Relaxed structures: amorphous Sn38In29Si27Ga6 oxide

A learned potential made each cell by melting and quenching, and DFT then relaxed it at 0 K.

A cell of the glass, with its volume free (Ga2In10O64Si10Sn13), relaxed in r2SCAN+rVV10:
99
Lattice="10.8453 0 0 0 10.8453 0 0 0 10.8453" pbc="T T T"
O 5.567 1.097 0.104
O 0.417 0.636 0.305
O 3.039 2.263 0.494
Sn 0.241 6.896 0.548
Si 6.694 8.457 0.647
O 7.976 7.436 0.726
O 10.775 8.86 0.737
O 2.866 9.583 0.697
O 6.511 3.717 0.929
O 8.121 1.444 0.971
O 4.027 5.166 1.003
Sn 9.514 10.672 1.075
O 5.465 7.603 1.23
In 8.861 3.603 1.483
O 9.633 5.788 1.546
In 3.503 7.088 1.543
O 7.392 9.743 1.45
Sn 1.39 1.774 1.627
O 0.15 3.36 1.819
Sn 6.214 0.487 1.91
In 4.485 3.428 1.975
O 1.438 6.439 2.103
Si 8.389 6.702 2.095
Si 3.201 9.894 2.232
O 4.771 10.08 2.448
O 7.306 5.627 2.587
O 2.365 0.337 2.83
O 10.358 0.78 2.751
O 2.536 2.954 2.999
O 5.113 1.76 3.098
O 2.843 8.502 3.083
O 8.56 7.74 3.311
O 8.333 2.979 3.365
In 1.13 4.47 3.409
O 7.33 0.492 3.603
O 5.475 4.162 3.756
Si 6.441 5.417 3.955
O 10.64 5.989 4.048
Sn 1.269 7.476 3.959
O 10.787 8.902 3.951
Sn 9.736 1.882 4.328
O 2.55 5.87 4.338
O 5.528 6.707 4.255
In 3.373 1.472 4.406
Si 9.38 8.398 4.569
In 6.597 2.531 4.707
O 6.1 9.108 4.728
O 10.632 3.613 4.864
Si 7.136 10.32 4.86
O 7.497 4.957 5.115
O 8.622 9.733 5.059
Sn 9.422 5.203 5.443
Si 5.623 7.767 5.498
O 4.791 2.43 5.845
O 2.298 2.938 5.76
O 9.406 7.34 5.816
O 10.708 0.981 5.936
O 8.44 2.419 5.872
O 2.743 0.25 6.047
O 6.621 0.536 5.959
O 1.317 7.541 6.026
O 4.077 7.986 6.063
Sn 2.93 6.349 6.249
Si 3.69 3.342 6.613
O 4.146 4.875 6.636
O 6.513 6.976 6.58
Sn 1.534 1.52 7.165
Sn 9.28 1.506 7.427
O 9.706 5.225 7.424
In 3.807 9.914 7.412
O 5.865 9.29 7.473
In 10.755 7.183 7.631
O 8.63 10.435 7.586
Ga 6.604 0.149 7.788
O 3.059 2.819 8.049
O 2.105 6.247 8.115
O 4.906 0.634 8.33
O 0.032 2.134 8.345
Sn 6.575 7.632 8.438
O 7.545 1.671 8.498
O 8.609 8.005 8.471
O 0.023 9.157 8.552
O 2.334 0.488 8.84
O 2.817 8.703 8.759
Si 9.256 9.458 8.754
Ga 8.922 5.225 9.171
O 4.558 6.718 9.186
Si 2.981 7.144 9.172
O 7.155 5.845 9.258
O 5.321 3.291 9.424
Sn 3.919 1.764 9.612
O 10.414 6.264 9.656
O 6.417 8.885 9.978
In 1.411 9.879 10.087
O 8.965 10.314 10.066
O 8.712 3.682 10.179
Sn 7.013 2.417 10.266
In 5.516 5.173 10.394
O 2.204 7.029 10.602

A cell of the glass, with its volume free (Ga2In10O64Si9Sn14), relaxed in r2SCAN+rVV10:
99
Lattice="10.8328 0 0 0 10.8328 0 0 0 10.8328" pbc="T T T"
O 9.169 5.726 0.05
O 10.443 0.228 0.341
Sn 0.489 2.124 0.324
O 4.909 2.773 0.414
O 7.645 1.803 0.65
O 4.758 8.519 0.743
O 9.93 8.464 0.659
Sn 3.207 4.443 0.832
O 5.432 0.227 0.927
Si 6.035 1.73 0.977
In 3.471 10.112 1.195
Sn 6.611 9.308 1.294
Si 1.562 7.296 1.37
O 7.339 7.333 1.423
O 7.326 4.343 1.551
Ga 8.626 3.045 1.676
O 2.811 6.32 1.719
O 0.347 6.436 1.91
Sn 9.251 6.785 1.871
O 1.732 8.846 1.891
O 10.458 2.658 1.976
Sn 9.958 9.967 2.028
O 4.754 5.049 2.102
O 8.063 10.323 2.192
O 2.495 3.289 2.291
O 6.155 2.052 2.616
O 3.169 0.314 2.95
O 0.348 0.032 3.265
In 6.137 4.16 3.343
O 8.909 5.451 3.311
Ga 3.991 6.357 3.256
O 5.616 9.828 3.254
O 9.755 8.3 3.365
O 8.735 2.773 3.615
Sn 4.955 0.892 3.705
Si 2.886 3.376 3.86
O 3.531 7.99 3.935
In 1.969 9.557 3.933
In 10.728 1.938 3.963
O 4.378 2.818 4.213
Si 8.874 4.257 4.357
O 2.953 4.975 4.364
O 5.601 6.034 4.396
O 1.749 2.562 4.68
Si 9.864 8.427 5.034
In 4.872 9.124 5.132
O 7.453 4.207 5.167
O 10.165 4.138 5.309
O 0.589 8.849 5.414
O 8.963 9.718 5.431
O 5.428 0.385 5.568
O 9.504 7.024 5.733
O 3.029 10.07 5.695
O 10.706 1.203 5.945
Si 2.781 5.312 6.049
Si 5.567 6.382 6.007
O 1.416 6.138 6.13
O 6.133 7.926 6.243
O 3.977 6.359 6.359
Sn 9.059 0.399 6.708
Sn 10.476 5.579 6.73
O 2.901 3.904 6.797
In 1.38 2.473 6.867
O 6.298 5.573 7.136
In 1.66 9.547 7.096
O 8.364 2.229 7.338
O 5.645 2.849 7.265
Sn 7.394 3.986 7.268
O 7.293 10.545 7.355
Sn 5.557 0.752 7.549
O 0.348 3.9 7.914
O 8.952 5.103 7.982
O 1.603 0.638 8.083
O 5.075 9.616 8.126
O 2.608 7.873 8.206
Sn 6.916 8.655 8.181
O 8.817 8.242 8.297
O 9.617 0.293 8.649
O 3.838 1.568 8.569
O 0.31 6.39 8.681
O 0.491 9.006 8.866
Si 1.273 7.599 9.1
Sn 5.045 3.221 9.226
Si 2.679 0.699 9.321
O 6.196 1.4 9.375
O 6.899 4.071 9.379
O 6.051 7.221 9.381
In 8.224 1.659 9.45
In 4.219 8.232 9.542
Sn 10.395 4.723 9.612
Sn 9.503 9.44 9.756
O 3.958 4.793 9.863
O 3.048 10.083 9.952
O 7.489 9.642 10.216
O 9.694 2.924 10.25
O 1.815 7.385 10.589
O 2.271 1.515 10.665
In 7.013 5.757 10.687
O 1.211 4.074 10.786

A cell of the glass, with its volume free (Ga2In10O64Si10Sn13), relaxed in r2SCAN+rVV10:
99
Lattice="10.9747 0 0 0 10.9747 0 0 0 10.9747" pbc="T T T"
O 7.336 1.346 0.298
O 10.512 4.374 0.27
O 6.309 5.549 0.305
Sn 7.759 6.945 0.398
O 4.022 3.712 0.594
O 10.108 0.077 0.738
Sn 5.694 2.491 0.7
O 9.644 6.775 0.79
In 7.992 10.479 0.886
O 0.754 2.16 0.98
Sn 2.454 7.763 1.119
O 4.598 7.648 1.299
O 4.507 1.013 1.362
Si 10.83 3.409 1.598
In 4.859 5.497 1.69
O 2.818 5.843 1.699
O 6.1 9.862 1.79
O 2.803 9.75 1.886
O 7.008 7.374 2.236
O 9.626 2.597 2.306
O 6.018 3.652 2.339
Si 5.714 8.348 2.274
O 0.951 8.325 2.405
Ga 10.153 0.851 2.478
O 0.553 4.443 2.59
O 8.572 10.879 2.902
Ga 2.239 4.693 3.037
Si 1.667 9.813 3.141
O 0.569 0 3.202
In 4.899 10.95 3.157
O 3.351 3.362 3.577
O 4.95 8.601 3.704
O 4.821 5.722 3.81
O 9.69 5.968 3.972
In 0.395 7.122 4.032
O 2.985 10.799 4.124
Sn 5.27 3.674 4.201
O 2.273 6.117 4.305
Si 8.012 10.968 4.445
O 4.972 1.685 4.52
O 1.142 2.493 4.519
O 1.444 8.926 4.627
O 6.515 10.344 4.564
O 7.938 1.573 4.77
Sn 2.93 1.75 4.952
Si 3.758 6.225 5.017
O 6.955 4.196 5.199
O 9.013 10.07 5.345
Si 9.793 5.302 5.442
O 9.721 3.639 5.557
O 6.422 6.932 5.572
Sn 5.686 8.777 5.639
O 3.968 4.886 5.92
O 3.853 7.642 5.861
O 0.137 6.091 6.039
Sn 0.149 1.998 6.109
Sn 2.485 9.727 6.093
Si 7.014 5.606 6.188
O 1.618 0.546 6.32
Sn 8.036 2.719 6.384
O 8.597 5.772 6.443
O 4.384 10.195 6.495
O 3.608 2.332 6.792
O 9.553 1.182 6.961
O 6.97 9.242 7.162
O 0.833 3.411 7.29
Sn 8.856 10.162 7.33
O 6.324 4.866 7.418
In 2.76 4.228 7.485
O 6.741 1.706 7.584
O 1.876 8.768 7.696
In 0.166 7.164 7.819
In 4.791 0.97 7.888
O 10.011 8.791 7.983
O 2.057 6.147 8.109
O 8.742 3.38 8.229
Sn 3.154 7.641 8.726
O 5.054 7.23 8.818
In 10.776 3.693 9.057
O 4.181 4.518 9.115
In 6.406 8.877 9.123
O 8.144 10.863 9.078
O 10.399 5.794 9.246
Sn 6.09 5.28 9.284
O 4.926 10.395 9.332
Sn 7.966 1.882 9.365
O 7.541 6.695 9.361
O 1.895 3.585 9.676
O 10.159 1.836 9.84
O 4.045 1.9 9.769
O 6.576 3.327 9.993
Si 3.418 3.399 10.086
O 1.478 0.284 10.269
O 2.949 8.697 10.388
Si 10.723 6.007 10.849
O 7.609 8.836 10.793
In 3.43 10.852 10.825
Si 0.202 1.019 10.856
O 1.144 6.784 10.882

A cell of the glass, with its volume free (Ga2In10O62Si9Sn13), relaxed in r2SCAN+rVV10:
96
Lattice="10.7664 0 0 0 10.7664 0 0 0 10.7664" pbc="T T T"
O 2.987 7.107 0.012
O 1.1 8.896 0.177
O 7.65 10.597 0.183
O 5.819 6.651 0.339
Si 9.195 4.215 0.427
O 2.942 1.339 0.701
In 0.979 1.995 0.66
Sn 4.292 2.942 0.717
In 2.171 5.377 0.686
O 5.485 1.107 0.881
O 9.578 2.696 0.918
O 7.693 4.527 0.851
O 10.417 0.306 1.092
O 10.131 5.398 1.181
Si 9.572 6.933 1.367
Sn 4.317 7.93 1.355
Si 6.666 0.083 1.476
O 2.689 3.681 1.913
Sn 6.577 5.693 1.972
O 5.976 9.428 1.973
O 5.32 4.009 2.073
In 0.791 9.509 2.116
O 8.207 6.887 2.292
O 2.513 6.444 2.421
O 10.491 7.738 2.413
O 2.92 9.218 2.487
O 7.496 0.674 2.71
In 9.428 1.34 2.773
O 0.974 1.977 2.864
O 5.3 7.065 2.886
Si 2.118 3.03 3.298
O 10.437 10.418 3.8
Sn 4.967 4.004 4.044
O 6.759 5.06 3.955
In 6.194 8.655 4.017
O 3.487 2.576 4.067
Si 3.231 9.421 4.097
O 1.363 4.239 4.166
O 9.164 2.677 4.284
Sn 2.145 6.212 4.32
In 9.338 6.974 4.272
O 4.677 10.11 4.354
O 2.097 10.43 4.614
O 6.205 2.618 4.672
O 0.527 7.42 4.794
O 3.253 7.946 4.76
Ga 7.783 3.736 4.905
O 3.954 5.407 4.95
O 8.007 8.377 4.965
Si 0.571 10.714 5.12
O 9.14 5.14 5.214
In 10.65 3.484 5.484
In 5.1 1.039 5.556
O 0.507 1.434 5.814
O 5.705 7.718 5.991
O 6.699 10.737 6.293
O 2.025 6.139 6.423
O 0.387 9.807 6.482
Sn 3.99 6.841 6.64
O 3.389 1.382 6.673
Sn 0.759 7.782 6.799
O 7.99 3.502 6.887
Sn 7.497 7.993 6.942
O 9.489 7.289 7.019
O 5.668 2.441 7.207
O 10.716 4.38 7.314
O 2.692 8.47 7.263
O 4.44 4.927 7.617
In 1.519 0.774 7.653
In 8.903 5.307 7.673
Sn 3.816 3.033 7.79
Si 6.763 10.722 7.907
Si 6.992 2.853 8.018
O 1.894 2.819 8.126
O 7.146 6.355 8.109
O 7.635 9.408 8.274
O 7.634 1.339 8.533
O 4.519 7.279 8.575
O 5.317 10.649 8.56
Ga 0.347 3.548 8.9
O 0.79 7.612 8.857
O 2.483 10.47 9.122
O 6.657 3.902 9.186
O 10.059 9.793 9.186
O 10.704 1.664 9.287
Sn 5.507 5.636 9.321
Sn 2.874 8.427 9.278
O 4.402 2.278 9.549
O 9.434 4.337 9.579
Si 10.673 8.517 9.927
Sn 4.17 0.365 10.094
Sn 9.232 0.567 10.099
O 1.159 3.887 10.525
O 4.044 4.659 10.462
O 4.231 9.242 10.629
O 9.505 7.633 10.675

A cell of the glass, with its volume free (Ga2In10O62Si9Sn13), relaxed in r2SCAN+rVV10:
96
Lattice="10.8168 0 0 0 10.8168 0 0 0 10.8168" pbc="T T T"
O 8.876 1.322 0.094
O 10.343 5.701 0.061
Si 10.096 4.077 0.403
O 1.03 3.506 0.52
Sn 6.07 7.993 0.662
O 4.937 4.287 0.801
In 2.865 7.352 0.764
O 6.816 6.154 0.947
O 8.055 8.462 0.864
Sn 8.425 10.442 0.88
Sn 2.972 3.89 1.024
Sn 9.922 7.548 0.997
O 5.268 1.509 1.093
O 3.375 10.294 1.132
O 6.073 9.92 1.183
O 10.219 9.561 1.371
Si 4.783 0.011 1.608
In 1.298 10.54 1.645
O 0.978 7.393 1.867
O 9.953 3.738 1.977
O 4.666 7.452 2.05
O 2.814 5.414 2.338
In 5.406 5.489 2.459
O 7.971 0.595 2.555
O 2.709 2.435 2.551
O 0.066 1.083 2.744
O 9.111 6.546 2.665
In 6.385 1.878 3.144
O 6.842 3.901 3.081
O 4.873 0.281 3.249
In 0.768 2.956 3.393
In 8.815 4.441 3.549
Sn 1.335 6.314 3.499
O 2.077 10.293 3.621
Sn 9.308 0.991 4.002
Sn 3.231 1.054 4.146
O 0.355 4.819 4.16
Si 8.995 7.225 4.176
O 7.957 8.437 4.218
O 4.951 5.418 4.484
O 10.576 7.57 4.471
O 9.61 2.814 4.565
O 2.486 7.467 4.565
O 4.933 2.501 4.681
O 7.376 0.92 4.978
In 0.86 9.267 4.962
O 1.941 2.213 5.127
O 8.418 5.941 5.087
O 9.921 10.394 5.207
Si 5.012 4.02 5.328
In 3.952 6.873 5.792
In 8.016 9.675 5.814
O 3.559 0.325 6.124
O 6.417 3.954 6.214
O 3.669 4.158 6.2
O 6.014 6.949 6.573
In 6.449 1.708 6.71
O 1.822 9.12 6.664
Sn 2.809 2.494 6.947
Sn 7.412 5.588 6.953
O 4.321 8.693 7.061
Si 3.155 9.859 7.099
O 9.027 8.46 7.232
O 6.662 10.337 7.218
O 8.24 1.9 7.655
O 1.407 1.488 7.878
O 4.63 2.001 7.858
O 3.535 6.237 7.875
O 8.981 5.088 7.964
O 0.984 6.26 8.338
O 2.175 3.908 8.402
Sn 5.162 7.352 8.442
Si 9.63 9.006 8.612
O 0.215 9.768 8.607
O 2.941 10.232 8.698
Si 2.337 5.505 8.752
Si 6.954 10.063 8.781
O 6.401 5.774 8.869
Ga 10.144 6.037 8.974
O 6.555 8.572 9.258
O 8.539 10.086 9.258
Sn 8.366 2.524 9.455
Si 1.541 9.969 9.53
O 6.255 0.395 9.63
Sn 1.26 2.359 9.624
O 6.413 3.17 9.574
O 10.272 3.283 9.647
O 9.701 7.746 9.668
Sn 4.982 1.876 9.882
O 4.467 7.7 10.264
O 3.179 2.427 10.398
O 2.671 5.544 10.363
O 1.166 0.493 10.459
Ga 6.589 4.804 10.511
O 1.632 8.762 10.59
O 8.384 4.087 10.804

A cell of the glass, with its volume free (Ga2In10O62Si9Sn13), relaxed in r2SCAN+rVV10:
96
Lattice="10.6545 0 0 0 10.6545 0 0 0 10.6545" pbc="T T T"
Sn 4.602 1.996 0.13
Sn 1.926 6.981 0.148
O 3.203 8.518 0.148
O 4.168 0.067 0.357
O 1.454 0.493 0.351
O 7.28 4.151 0.529
Ga 7.434 7.636 0.585
O 3.693 3.66 0.687
O 5.629 7.102 0.796
O 9.003 8.69 0.832
Ga 4.522 5.495 0.89
Sn 4.985 9.036 1.124
O 0.349 6.092 1.219
O 0.907 8.634 1.27
In 1.671 4.259 1.506
O 0.127 2.918 1.589
O 2.906 6.019 1.648
Si 0.996 10.228 1.619
Sn 8.393 10.518 1.618
O 5.606 1.825 1.835
O 10.295 0.267 2.157
O 8.151 6.652 2.181
Sn 10.068 7.533 2.214
Sn 6.917 3.222 2.27
O 6.836 9.502 2.339
O 5.534 4.836 2.403
O 8.155 1.602 2.666
O 2.021 10.258 2.878
O 4.503 8.777 3.031
O 8.465 4.2 3.16
In 9.953 2.333 3.384
Si 8.218 5.743 3.55
O 9.613 8.857 3.608
O 1.622 4.825 3.716
O 1.489 2.002 3.896
Si 2.179 0.597 4.175
O 3.807 0.554 4.215
O 9.613 6.282 4.219
O 6.342 3.235 4.303
O 3.833 6.455 4.341
O 1.47 7.464 4.329
In 6.207 9.205 4.262
Sn 5.17 4.965 4.381
In 3.057 8.76 4.515
O 3.739 3.43 4.643
Si 2.258 6.08 4.556
O 6.96 6.131 4.557
Sn 5.052 1.873 4.849
O 6.61 0.579 4.984
O 10.404 3.322 5.173
Sn 1.758 3.53 5.312
Sn 9.529 7.954 5.383
O 1.716 10.371 5.448
O 7.909 9.297 5.636
O 9.395 0.883 5.691
O 4.752 8.887 5.738
Si 7.881 0.275 6.012
O 2.294 5.414 6.108
O 5.334 4.837 6.403
O 7.876 3.813 6.729
O 0.196 8.472 6.693
O 4.753 1.737 6.835
O 2.138 2.27 6.795
Sn 9.554 2.843 6.916
In 7.041 5.928 6.954
O 8.771 6.927 6.979
In 0.258 10.483 7.211
O 7.619 1.203 7.373
Si 4.967 8.791 7.388
O 0.177 4.339 7.5
O 5.336 7.207 7.643
Si 3.445 2.253 7.732
In 6.249 3.024 7.809
In 3.857 5.635 7.789
O 6.147 9.788 7.759
O 3.551 9.184 8.034
O 10.413 1.619 8.262
O 8.929 9.713 8.301
O 4.058 3.607 8.367
In 9.847 7.913 8.598
O 6.682 4.867 8.821
O 0.945 9.474 8.969
Sn 7.347 0.014 9.101
O 3.187 1.347 9.057
Si 0.173 4.75 9.053
O 0.533 6.38 9.232
O 6.105 1.721 9.482
O 9.291 4.265 9.51
Sn 2.713 10.085 9.606
O 3.392 6 9.758
Si 7.866 4.963 9.944
O 1.12 3.837 9.994
O 8.244 6.566 9.96
In 10.551 1.963 10.376
O 8.624 0.878 10.539
O 6.625 9.334 10.495
